Relaxed structures: C2/m Y2Si2O7(110) on R-3c InF3(10-11)

2 cells of Y2Si2O7(110) on 2 of InF3(10-11), with [1-10] along [1-10-1]; the film is strained by +1.7% and −2.6% in the plane and +0.3% along its normal. The learned potential PET-MAD placed the film on the substrate, for up to three pairs of terminations. DFT then relaxed up to 6 Å on each side of the interface, with the rest of the substrate held and the rest of the film rigid, and the same atoms of each slab alone.

The interface (60 F, 20 In, 56 O, 16 Si and 16 Y atoms), relaxed in r2SCAN+rVV10:
168
Lattice="2.5413 5.1536 0 -7.6241 5.1536 0 0 0 57.6" pbc="T T F"
F -0.532 1.123 7.149
F -2.669 7.558 7.257
In -0.288 1.908 8.894
F -2.296 2.557 8.912
In -1.857 7.299 8.988
F -6.082 6.103 9.327
F -1.092 5.455 9.379
F 0.601 3.488 9.866
F -4.277 3.915 9.967
F -3.408 6.652 10.341
F -0.849 0.953 10.657
In -5.041 5.489 11.004
In -0.021 5.088 11.118
F -1.648 3.922 11.519
F -4.085 9.357 11.579
F -0.748 6.838 12.043
F -5.861 7.005 12.122
F -4.106 4.614 12.678
F 0.858 4.46 12.861
In -2.579 3.308 13.231
In -5.04 8.528 13.24
F -0.868 2.171 13.617
F -3.409 7.324 13.617
F -6.819 4.946 14.286
F -1.736 4.946 14.286
F -3.409 2.568 14.955
F -5.951 7.721 14.955
In 0 1.394 15.341
In -2.541 6.548 15.341
F -4.215 5.374 15.727
F 0.868 5.374 15.727
F -0.805 2.996 16.396
F -3.347 8.149 16.396
F -6.756 5.771 17.065
F -1.673 5.771 17.065
In -5.083 4.597 17.451
In 0 4.597 17.451
F -3.409 3.424 17.837
F 1.673 3.424 17.837
F -4.277 6.199 18.506
F 0.806 6.199 18.506
F -0.868 3.821 19.174
F -3.409 8.975 19.174
In -2.541 2.647 19.561
In -5.083 7.801 19.561
F -6.756 6.627 19.947
F -1.673 6.627 19.947
F -3.347 4.249 20.616
F 1.736 4.249 20.616
F -1.673 1.871 21.284
F -4.215 7.024 21.284
In 0 0.697 21.67
In -2.541 5.851 21.67
F -5.951 4.677 22.056
F -0.868 4.677 22.056
F 0.806 2.299 22.725
F -1.736 7.452 22.725
F 1.725 5.046 23.41
F -3.476 5.101 23.364
In -5.127 3.91 23.788
In 0.056 3.873 23.794
F -1.591 2.633 24.032
F -4.274 8.027 24.416
F -0.749 5.509 24.735
F -5.771 5.453 25.104
F -4.181 3.159 25.43
F 0.82 2.894 25.518
In -2.499 1.971 25.747
F -3.144 6.201 26.134
In -5.023 7.065 26.137
F -1.894 3.784 26.509
F 1.363 5.734 26.594
F -0.888 6.677 27.512
F -4.951 8.62 27.457
In -2.374 5.269 27.872
F -4.551 5.809 28.114
F -0.536 4.153 28.488
In 1.473 4.906 28.538
F 0.209 1.344 28.794
F -2.999 3.715 29.308
O -2.314 6.139 29.794
O 1.402 3.426 30.001
O 0.403 6.215 29.993
Y -0.758 2.745 30.292
O -6.295 4.259 30.294
Y -4.409 5.204 30.358
Si -1.021 6.065 30.777
Si -4.942 8.629 31
O -1.004 4.617 31.545
O -4.627 7.113 31.491
O -1.153 7.259 31.881
O -0.221 1.935 32.339
O -5.433 9.443 32.342
O -3.944 4.663 32.45
Si -3.825 3.184 33.118
Si -0.131 0.542 33.186
Y -0.443 3.994 33.641
Y -4.327 6.595 33.654
O -2.474 3.085 33.998
O -6.343 5.63 33.976
O -2.593 7.985 34.029
O 1.162 5.476 34.203
O -0.12 2.607 35.347
O -3.932 5.184 35.347
O -1.285 5.442 35.3
O -5.097 8.018 35.3
Y -2.122 1.68 35.727
Y -5.934 4.257 35.727
Si 1.233 2.518 36.227
Si -2.579 5.095 36.227
O -2.441 3.637 36.938
O -6.253 6.214 36.938
O 1.139 3.661 37.391
O -2.673 6.238 37.391
O -1.64 1.112 37.837
O -5.452 3.689 37.837
Si 1.039 4.809 38.551
Si -2.773 7.386 38.551
Y -1.961 3.071 39.05
Y -5.773 5.648 39.05
O -1.42 7.301 39.433
O -5.232 9.877 39.433
O -0.257 4.465 39.476
O -4.069 7.042 39.476
O -1.551 1.659 40.746
O -5.363 4.236 40.746
O -2.716 4.493 40.699
O -6.528 7.07 40.699
Y -1.011 5.885 41.126
Y -4.823 8.462 41.126
Si -0.198 1.57 41.626
Si -4.01 4.147 41.626
O -0.06 0.112 42.337
O -3.872 2.688 42.337
O -0.292 2.713 42.79
O -4.104 5.29 42.79
O -0.529 5.318 43.236
O -4.341 7.895 43.236
Si -0.392 3.861 43.95
Si -4.204 6.438 43.95
Y -0.851 7.277 44.449
Y -4.663 9.853 44.449
O 0.961 3.775 44.832
O -2.851 6.352 44.832
O -1.688 3.517 44.875
O -5.5 6.093 44.875
O -0.369 0.947 46.017
O -4.181 3.524 46.017
O -0.469 5.932 46.243
O -4.281 8.509 46.243
Y -2.491 4.932 46.508
Y -6.303 7.509 46.508
Si 0.936 5.834 47.046
Si -2.876 8.411 47.046
O 0.998 4.358 47.757
O -2.814 6.934 47.757
O -1.434 1.877 48.149
O -5.246 4.454 48.149
O -2.326 4.291 48.628
O -6.138 6.868 48.628
Si -1.929 2.865 49.386
Si -5.741 5.442 49.386
Y 1.374 3.58 49.737
Y -2.438 6.157 49.737
O -0.643 7.299 50.097
O -4.455 9.876 50.097
O -0.688 3.333 50.327
O -4.5 5.91 50.327

The slab of R-3c InF3(10-11) alone (60 F and 20 In atoms), relaxed in r2SCAN+rVV10:
80
Lattice="2.5413 5.1536 0 -7.6241 5.1536 0 0 0 35.84" pbc="T T F"
F -0.532 1.123 6.51
F -2.669 7.558 6.618
In -0.288 1.908 8.255
F -2.296 2.557 8.273
In -1.857 7.299 8.349
F -1.092 5.455 8.74
F -6.082 6.103 8.688
F 0.601 3.488 9.227
F -4.277 3.915 9.328
F -3.408 6.652 9.702
F -0.849 0.953 10.018
In -5.041 5.489 10.365
In -0.021 5.088 10.479
F -1.648 3.922 10.88
F -4.085 9.357 10.94
F -0.748 6.838 11.404
F -5.861 7.005 11.483
F -4.106 4.614 12.04
F 0.858 4.46 12.222
In -2.579 3.308 12.592
In -5.04 8.528 12.601
F -0.868 2.171 12.978
F -3.409 7.324 12.978
F -6.819 4.946 13.647
F -1.736 4.946 13.647
F -3.409 2.568 14.316
F -5.951 7.721 14.316
In 0 1.394 14.702
In -2.541 6.548 14.702
F -4.215 5.374 15.088
F 0.868 5.374 15.088
F -0.805 2.996 15.757
F -3.347 8.149 15.757
F -6.756 5.771 16.426
F -1.673 5.771 16.426
In -5.083 4.597 16.812
In 0 4.597 16.812
F -3.409 3.424 17.198
F 1.673 3.424 17.198
F -4.277 6.199 17.867
F 0.806 6.199 17.867
F -0.868 3.821 18.535
F -3.409 8.975 18.535
In -2.541 2.647 18.922
In -5.083 7.801 18.922
F -6.756 6.627 19.308
F -1.673 6.627 19.308
F -3.347 4.249 19.977
F 1.736 4.249 19.977
F -1.673 1.871 20.645
F -4.215 7.024 20.645
In 0 0.697 21.031
In -2.541 5.851 21.031
F -5.951 4.677 21.418
F -0.868 4.677 21.418
F 0.806 2.299 22.086
F -1.736 7.452 22.086
F 1.651 5.064 22.729
F -3.372 5.061 22.76
In -5.043 3.901 23.149
In -0.041 3.901 23.132
F -4.186 7.865 23.365
F -1.607 2.711 23.813
F -5.882 5.527 24.163
F -0.722 5.515 24.235
F -4.166 3.067 24.837
F 0.885 3.224 24.836
In -5.081 7.197 25.086
In -2.547 1.858 25.486
F -3.536 5.961 25.675
F -4.184 8.82 25.973
F -0.824 0.861 26.125
F -2.156 3.446 26.785
F -1.13 6.137 26.971
F -5.943 6.862 26.955
In -6.943 5.131 27.392
In -2.938 5.199 27.516
F -4.932 4.535 27.701
F 2.11 4.664 28.877
F -2.91 5.983 29.27

The strained slab of C2/m Y2Si2O7(110) alone (56 O, 16 Si and 16 Y atoms), relaxed in r2SCAN+rVV10:
88
Lattice="2.5413 5.1536 0 -7.6241 5.1536 0 0 0 33.6" pbc="T T F"
O -2.273 5.559 6.573
O -6.083 8.132 6.573
O -2.325 1.582 6.806
O -6.137 4.16 6.806
Y -0.518 2.71 7.142
Y -4.331 5.29 7.142
Si -1.031 6.007 7.515
Si -4.843 8.584 7.515
O -0.626 4.575 8.254
O -4.436 7.154 8.256
O -1.524 6.976 8.768
O -5.337 9.556 8.765
O -0.134 1.935 9.125
O -3.947 4.511 9.124
Si -0.073 0.465 9.848
Si -3.885 3.041 9.847
Y -0.451 3.945 10.38
Y -4.263 6.521 10.381
O -2.476 2.949 10.644
O -6.288 5.525 10.643
O 1.23 5.359 10.877
O -2.582 7.936 10.877
O -1.263 5.363 12.011
O -5.075 7.939 12.011
O -0.099 2.528 12.058
O -3.911 5.105 12.058
Y -2.1 1.601 12.438
Y -5.912 4.178 12.438
Si -2.557 5.016 12.938
Si -6.369 7.593 12.938
O -2.42 3.558 13.649
O -6.231 6.135 13.649
O 1.161 3.583 14.102
O -2.651 6.159 14.102
O 0.923 6.187 14.548
O -2.889 8.764 14.548
Si 1.061 4.73 15.262
Si -2.751 7.307 15.262
Y -1.939 2.992 15.76
Y -5.751 5.569 15.76
O -1.399 7.222 16.143
O -5.211 9.798 16.143
O -0.235 4.386 16.186
O -4.047 6.963 16.186
O -2.694 4.414 17.409
O -6.506 6.991 17.409
O -1.53 1.58 17.456
O -5.341 4.157 17.456
Y -0.989 5.806 17.836
Y -4.801 8.383 17.836
Si -0.176 1.491 18.336
Si -3.988 4.068 18.336
O -0.038 0.033 19.048
O -3.85 2.61 19.048
O -0.27 2.634 19.501
O -4.082 5.211 19.501
O -0.507 5.239 19.947
O -4.319 7.816 19.947
Si -0.37 3.782 20.66
Si -4.182 6.359 20.66
Y -0.829 7.198 21.159
Y -4.641 9.774 21.159
O 0.983 3.697 21.542
O -2.83 6.273 21.542
O -1.666 3.438 21.585
O -5.478 6.014 21.585
O -0.347 0.868 22.728
O -4.159 3.445 22.728
O -0.447 5.853 22.953
O -4.259 8.43 22.953
Y -2.47 4.853 23.218
Y -6.282 7.43 23.218
Si 0.958 5.755 23.757
Si -2.854 8.332 23.757
O 1.019 4.279 24.467
O -2.793 6.856 24.467
O -1.413 1.798 24.86
O -5.224 4.375 24.86
O -2.304 4.213 25.338
O -6.116 6.789 25.338
Si -1.907 2.786 26.096
Si -5.719 5.363 26.096
Y 1.396 3.501 26.448
Y -2.416 6.078 26.448
O -0.621 7.22 26.808
O -4.433 9.797 26.808
O -0.666 3.254 27.037
O -4.478 5.831 27.037

The interface (60 F, 20 In, 56 O, 16 Si and 16 Y atoms), relaxed in r2SCAN+rVV10:
168
Lattice="2.5413 5.1536 0 -7.6241 5.1536 0 0 0 60.48" pbc="T T F"
F -0.455 1.979 7.833
In -0.396 1.849 9.747
F -6.252 5.876 9.915
F 0.067 6.499 9.969
F 0.421 3.648 10.407
F -3.452 5.513 10.634
F -0.643 1.015 11.639
In -5.138 5.284 11.564
In -0.031 5.286 11.655
F -4.064 9.067 12.025
F -1.629 4.034 12.068
F -5.778 6.915 12.641
F -0.808 6.883 12.709
F 0.83 4.37 13.326
F -4.228 4.47 13.279
In -2.565 3.339 13.791
In -5.062 8.494 13.791
F -0.908 2.164 14.21
F -3.408 7.316 14.188
F -6.845 4.986 14.78
F -1.768 4.957 14.809
F -3.409 2.568 15.519
F -5.951 7.721 15.519
In 0 1.394 15.905
In -2.541 6.548 15.905
F -4.215 5.374 16.291
F 0.868 5.374 16.291
F -0.805 2.996 16.96
F -3.347 8.149 16.96
F -6.756 5.771 17.629
F -1.673 5.771 17.629
In -5.083 4.597 18.015
In 0 4.597 18.015
F -3.409 3.424 18.401
F 1.673 3.424 18.401
F -4.277 6.199 19.07
F 0.806 6.199 19.07
F -0.868 3.821 19.739
F -3.409 8.975 19.739
In -2.541 2.647 20.125
In -5.083 7.801 20.125
F -6.756 6.627 20.511
F -1.673 6.627 20.511
F -3.347 4.249 21.18
F 1.736 4.249 21.18
F -1.673 1.871 21.849
F -4.215 7.024 21.849
In 0 0.697 22.235
In -2.541 5.851 22.235
F -5.951 4.677 22.621
F -0.868 4.677 22.621
F 0.806 2.299 23.29
F -1.736 7.452 23.29
F -3.409 5.074 23.958
F 1.673 5.074 23.958
In -5.083 3.9 24.344
In 0 3.9 24.344
F -1.673 2.727 24.731
F -4.215 7.88 24.731
F -5.902 5.483 25.401
F -0.747 5.509 25.438
F 0.932 3.149 26.047
F -4.225 3.142 26.059
In -2.54 2.019 26.456
In -5.081 7.043 26.459
F -0.816 0.939 26.837
F -3.413 5.921 26.935
F -4.255 8.654 27.442
F -1.744 3.618 27.539
F -6.101 6.335 28.181
F -0.816 6.509 28.215
In 2.461 5.034 28.455
In -2.388 5.242 28.655
F -4.12 4.139 29.024
F 0.687 4.421 29.005
F -3.095 6.965 29.571
F -4.343 9.477 30.187
F -1.852 4.598 30.539
In -5.036 3.46 30.734
F -4.827 5.35 31.59
O -3.495 2.867 32.232
O -3.454 7.608 32.305
O 0.613 4.153 32.404
Y -1.537 4.004 32.637
O 0.01 0.983 32.659
Y -5.633 7.024 32.755
Si -2.132 7.464 33.247
Si 1.659 4.986 33.342
O -1.903 5.925 33.722
O -5.209 8.864 34.043
O 0.898 5.771 34.605
O -2.264 8.394 34.572
O -1.344 3.349 34.735
O -5.079 6.028 34.686
Si -1.227 1.94 35.54
Si -4.913 4.613 35.501
Y -1.496 5.456 35.972
Y -5.328 8.064 36.064
O 0.238 1.866 36.226
O -3.525 4.615 36.34
O -6.16 4.316 36.517
O -2.402 1.726 36.639
O -1.179 4.08 37.701
O 1.468 4.337 37.654
O -4.991 6.657 37.701
O -2.344 6.914 37.654
Y -3.18 3.152 38.081
Y -6.992 5.729 38.081
Si 0.175 3.991 38.581
Si -3.637 6.568 38.581
O 0.312 2.533 39.292
O -3.5 5.109 39.292
O 0.08 5.134 39.745
O -3.732 7.711 39.745
O -2.698 2.585 40.191
O -6.51 5.162 40.191
Si -0.019 6.282 40.905
Si -3.832 8.858 40.905
Y 0.792 1.967 41.403
Y -3.02 4.544 41.403
O -1.208 1.043 41.786
O -5.02 3.619 41.786
O -1.315 5.937 41.829
O -5.128 8.514 41.829
O -2.61 3.131 43.099
O 0.037 3.389 43.052
O -6.422 5.708 43.099
O -3.775 5.966 43.052
Y 1.742 4.781 43.479
Y -2.07 7.358 43.479
Si -1.256 3.042 43.979
Si -5.068 5.619 43.979
O -1.119 1.584 44.691
O -4.931 4.161 44.691
O -1.35 4.186 45.144
O -5.162 6.763 45.144
O -1.588 6.79 45.59
O -5.4 9.367 45.59
Si -1.45 5.333 46.303
Si -5.262 7.91 46.303
Y -0.639 1.019 46.802
Y -4.451 3.595 46.802
O 1.066 2.412 47.228
O -2.747 4.989 47.228
O -0.098 5.248 47.185
O -3.91 7.825 47.185
O -1.427 2.42 48.371
O -5.24 4.997 48.371
O 2.284 4.828 48.596
O -1.528 7.404 48.596
Y 0.262 3.828 48.861
Y -3.55 6.405 48.861
Si -2.664 2.153 49.4
Si -6.476 4.729 49.4
O -0.061 5.83 50.11
O -3.873 8.407 50.11
O -2.493 3.35 50.503
O -6.305 5.927 50.503
O 0.428 3.187 50.981
O -3.384 5.764 50.981
Si 0.824 1.761 51.739
Si -2.988 4.338 51.739
Y 0.315 5.052 52.091
Y -3.497 7.629 52.091
O -0.431 1.041 52.451
O -4.242 3.618 52.451
O -1.747 4.806 52.68
O -5.559 7.383 52.68

The slab of R-3c InF3(10-11) alone (60 F and 20 In atoms), relaxed in r2SCAN+rVV10:
80
Lattice="2.5413 5.1536 0 -7.6241 5.1536 0 0 0 38.4" pbc="T T F"
F -0.455 1.979 6.918
In -0.396 1.849 8.832
F -6.252 5.876 9
F 0.067 6.499 9.054
F 0.421 3.648 9.492
F -3.452 5.513 9.72
In -5.138 5.284 10.649
F -0.643 1.015 10.725
In -0.031 5.286 10.741
F -4.064 9.067 11.11
F -1.629 4.034 11.153
F -5.778 6.915 11.726
F -0.808 6.883 11.794
F 0.83 4.37 12.411
F -4.228 4.47 12.365
In -2.565 3.339 12.877
In -5.062 8.494 12.876
F -0.908 2.164 13.295
F -3.408 7.316 13.273
F -6.845 4.986 13.865
F -1.768 4.957 13.894
F -3.409 2.568 14.604
F -5.951 7.721 14.604
In 0 1.394 14.991
In -2.541 6.548 14.991
F -4.215 5.374 15.377
F 0.868 5.374 15.377
F -0.805 2.996 16.045
F -3.347 8.149 16.045
F -6.756 5.771 16.714
F -1.673 5.771 16.714
In -5.083 4.597 17.1
In 0 4.597 17.1
F -3.409 3.424 17.486
F 1.673 3.424 17.486
F -4.277 6.199 18.155
F 0.806 6.199 18.155
F -0.868 3.821 18.824
F -3.409 8.975 18.824
In -2.541 2.647 19.21
In -5.083 7.801 19.21
F -6.756 6.627 19.596
F -1.673 6.627 19.596
F -3.347 4.249 20.265
F 1.736 4.249 20.265
F -1.673 1.871 20.934
F -4.215 7.024 20.934
In 0 0.697 21.32
In -2.541 5.851 21.32
F -5.951 4.677 21.706
F -0.868 4.677 21.706
F 0.806 2.299 22.375
F -1.736 7.452 22.375
F -3.409 5.074 23.044
F 1.673 5.074 23.044
In -5.083 3.9 23.43
In 0 3.9 23.43
F -1.673 2.727 23.816
F -4.215 7.88 23.816
F -5.87 5.477 24.531
F -0.751 5.497 24.521
F -4.17 3.131 25.112
F 0.878 3.138 25.138
In -5.095 7.105 25.545
In -2.513 1.968 25.56
F -3.372 6.058 25.975
F -0.835 0.867 26.054
F -4.36 8.699 26.642
F -1.745 3.578 26.65
F -0.913 6.426 27.273
F -6.08 6.514 27.298
F -4.428 4.248 27.676
In -7.556 5.149 27.749
In -2.526 5.193 27.686
F 0.878 4.801 28.558
F -3.036 6.87 28.822
F -2.671 4.106 29.449
F -6.432 4.619 29.409
In -4.702 3.458 29.578
F -2.136 8.161 31.44

The interface (60 F, 20 In, 56 O, 16 Si and 16 Y atoms), relaxed in r2SCAN+rVV10:
168
Lattice="2.5413 5.1536 0 -7.6241 5.1536 0 0 0 60.48" pbc="T T F"
F -0.076 2.183 7.688
In 0.059 2.545 9.572
F -0.718 4.519 9.696
F -6.294 6.081 10.087
F -1.385 1.482 10.614
F -3.41 5.661 10.748
F 1.21 3.563 10.947
In -0.02 5.215 11.547
In -5.105 5.39 11.647
F -1.505 3.93 12.148
F -4.026 9.171 12.082
F -0.746 6.851 12.599
F -5.855 6.877 12.844
F -4.183 4.448 13.283
F 1.03 4.72 13.304
In -2.557 3.289 13.796
In -5.073 8.544 13.805
F -0.85 2.186 14.194
F -3.407 7.343 14.185
F -1.782 4.947 14.816
F -6.785 4.954 14.863
F -3.409 2.568 15.521
F -5.951 7.721 15.521
In 0 1.394 15.907
In -2.541 6.548 15.907
F -4.215 5.374 16.293
F 0.868 5.374 16.293
F -0.805 2.996 16.962
F -3.347 8.149 16.962
F -6.756 5.771 17.631
F -1.673 5.771 17.631
In -5.083 4.597 18.017
In 0 4.597 18.017
F -3.409 3.424 18.403
F 1.673 3.424 18.403
F -4.277 6.199 19.072
F 0.806 6.199 19.072
F -0.868 3.821 19.741
F -3.409 8.975 19.741
In -2.541 2.647 20.127
In -5.083 7.801 20.127
F -6.756 6.627 20.513
F -1.673 6.627 20.513
F -3.347 4.249 21.182
F 1.736 4.249 21.182
F -1.673 1.871 21.851
F -4.215 7.024 21.851
In 0 0.697 22.237
In -2.541 5.851 22.237
F -5.951 4.677 22.623
F -0.868 4.677 22.623
F 0.806 2.299 23.291
F -1.736 7.452 23.291
F -3.409 5.074 23.96
F 1.673 5.074 23.96
In -5.083 3.9 24.346
In 0 3.9 24.346
F -1.673 2.727 24.733
F -4.215 7.88 24.733
F -5.865 5.495 25.415
F -0.758 5.515 25.431
F 0.94 3.138 26.051
F -4.231 3.186 26.071
In -2.564 2.039 26.446
In -5.054 7.041 26.486
F -0.85 0.931 26.781
F -3.403 6.011 27.179
F -4.282 8.717 27.403
F -1.71 3.628 27.515
F -6.162 6.356 28.184
F -0.897 6.618 28.196
In 2.394 5.071 28.426
In -2.239 5.174 28.791
F -4.054 4.143 29.044
F 0.563 4.67 29.023
F -4.54 9.141 30.027
F -2.76 6.772 30.063
F -1.715 4.227 30.552
In -5.138 3.6 30.695
F -5.264 5.697 31.069
O -3.756 3.598 32.326
O -0.146 1.752 32.478
O -3.699 8.224 32.522
Y -1.482 3.929 32.736
O 0.385 4.999 32.724
Y -5.593 7.011 32.768
Si -1.199 0.917 33.429
Si -4.973 3.597 33.431
O -5.203 5.126 33.94
O -1.918 2.217 34.122
O 2.093 5.257 34.667
O -2.178 7.793 34.693
O -2.026 5.016 34.759
O -5.812 7.679 34.861
Si 1.732 3.951 35.643
Si -2.153 6.411 35.609
Y -5.585 5.614 36.115
Y -1.773 3.016 36.156
O 0.285 4.032 36.362
O -3.544 6.46 36.449
O -0.905 6.713 36.624
O -4.686 9.321 36.71
O -0.932 1.579 37.771
O -4.744 4.156 37.771
O -2.097 4.413 37.818
O -5.909 6.99 37.818
Y -0.095 5.341 38.198
Y -3.907 7.918 38.198
Si 0.362 1.926 38.698
Si -3.45 4.503 38.698
O 0.224 3.384 39.409
O -3.588 5.961 39.409
O -3.356 3.359 39.862
O -7.168 5.936 39.862
O -0.577 5.908 40.308
O -4.389 8.485 40.308
Si -3.256 2.212 41.022
Si -7.068 4.789 41.022
Y -0.256 3.95 41.521
Y -4.068 6.526 41.521
O -1.96 2.556 41.947
O 1.745 4.874 41.904
O -5.772 5.133 41.947
O -2.067 7.451 41.904
O 0.499 2.527 43.17
O -3.313 5.104 43.17
O -0.666 5.362 43.217
O -4.478 7.939 43.217
Y -1.206 1.135 43.597
Y -5.018 3.712 43.597
Si -2.019 5.451 44.097
Si -5.831 8.028 44.097
O 1.655 4.332 44.808
O -2.157 6.909 44.808
O -1.925 4.308 45.261
O -5.737 6.884 45.261
O -1.688 1.703 45.707
O -5.5 4.28 45.707
Si -1.825 3.16 46.421
Si -5.637 5.737 46.421
Y 1.175 4.898 46.92
Y -2.637 7.475 46.92
O -3.178 3.245 47.303
O -0.529 3.504 47.346
O -6.99 5.822 47.303
O -4.341 6.081 47.346
O -1.848 6.074 48.488
O -5.66 8.65 48.488
O 0.793 6.243 48.714
O -3.019 8.819 48.714
Y 0.275 2.089 48.979
Y -3.538 4.665 48.979
Si -0.612 6.341 49.517
Si -4.424 8.918 49.517
O -3.215 2.663 50.227
O -7.027 5.24 50.227
O -0.783 5.144 50.62
O -4.595 7.72 50.62
O 0.109 2.729 51.099
O -3.703 5.306 51.099
Si -0.288 4.156 51.857
Si -4.1 6.732 51.857
Y 0.221 0.864 52.208
Y -3.591 3.441 52.208
O 0.967 4.875 52.568
O -2.845 7.452 52.568
O -1.529 3.688 52.798
O -5.341 6.264 52.798

The slab of R-3c InF3(10-11) alone (60 F and 20 In atoms), relaxed in r2SCAN+rVV10:
80
Lattice="2.5413 5.1536 0 -7.6241 5.1536 0 0 0 38.4" pbc="T T F"
F -0.076 2.183 6.832
In 0.059 2.545 8.716
F -0.718 4.519 8.84
F -6.294 6.081 9.232
F -1.385 1.482 9.759
F -3.41 5.661 9.893
F 1.21 3.563 10.092
In -0.02 5.215 10.691
In -5.105 5.39 10.791
F -4.026 9.171 11.226
F -1.505 3.93 11.292
F -0.746 6.851 11.744
F -5.855 6.877 11.989
F -4.183 4.448 12.427
F 1.03 4.72 12.448
In -2.557 3.289 12.94
In -5.073 8.544 12.949
F -0.85 2.186 13.339
F -3.407 7.343 13.329
F -1.782 4.947 13.96
F -6.785 4.954 14.007
F -3.409 2.568 14.666
F -5.951 7.721 14.666
In 0 1.394 15.052
In -2.541 6.548 15.052
F -4.215 5.374 15.438
F 0.868 5.374 15.438
F -0.805 2.996 16.107
F -3.347 8.149 16.107
F -6.756 5.771 16.775
F -1.673 5.771 16.775
In -5.083 4.597 17.162
In 0 4.597 17.162
F -3.409 3.424 17.548
F 1.673 3.424 17.548
F -4.277 6.199 18.216
F 0.806 6.199 18.216
F -0.868 3.821 18.885
F -3.409 8.975 18.885
In -2.541 2.647 19.271
In -5.083 7.801 19.271
F -6.756 6.627 19.658
F -1.673 6.627 19.658
F -3.347 4.249 20.326
F 1.736 4.249 20.326
F -1.673 1.871 20.995
F -4.215 7.024 20.995
In 0 0.697 21.381
In -2.541 5.851 21.381
F -5.951 4.677 21.767
F -0.868 4.677 21.767
F 0.806 2.299 22.436
F -1.736 7.452 22.436
F -3.409 5.074 23.105
F 1.673 5.074 23.105
In -5.083 3.9 23.491
In 0 3.9 23.491
F -1.673 2.727 23.877
F -4.215 7.88 23.877
F -5.868 5.477 24.594
F -0.746 5.5 24.584
F -4.168 3.132 25.173
F 0.878 3.137 25.199
In -2.511 1.972 25.621
In -5.094 7.105 25.606
F -3.368 6.062 26.032
F -0.831 0.876 26.117
F -1.739 3.586 26.702
F -4.357 8.702 26.697
F -0.91 6.441 27.341
F -6.078 6.515 27.361
F -4.426 4.251 27.732
In -2.52 5.196 27.741
In -7.554 5.149 27.807
F 0.876 4.775 28.596
F -3.042 6.868 28.878
F -2.661 4.099 29.497
F -6.43 4.608 29.464
In -4.694 3.452 29.628
F -2.11 8.144 31.486
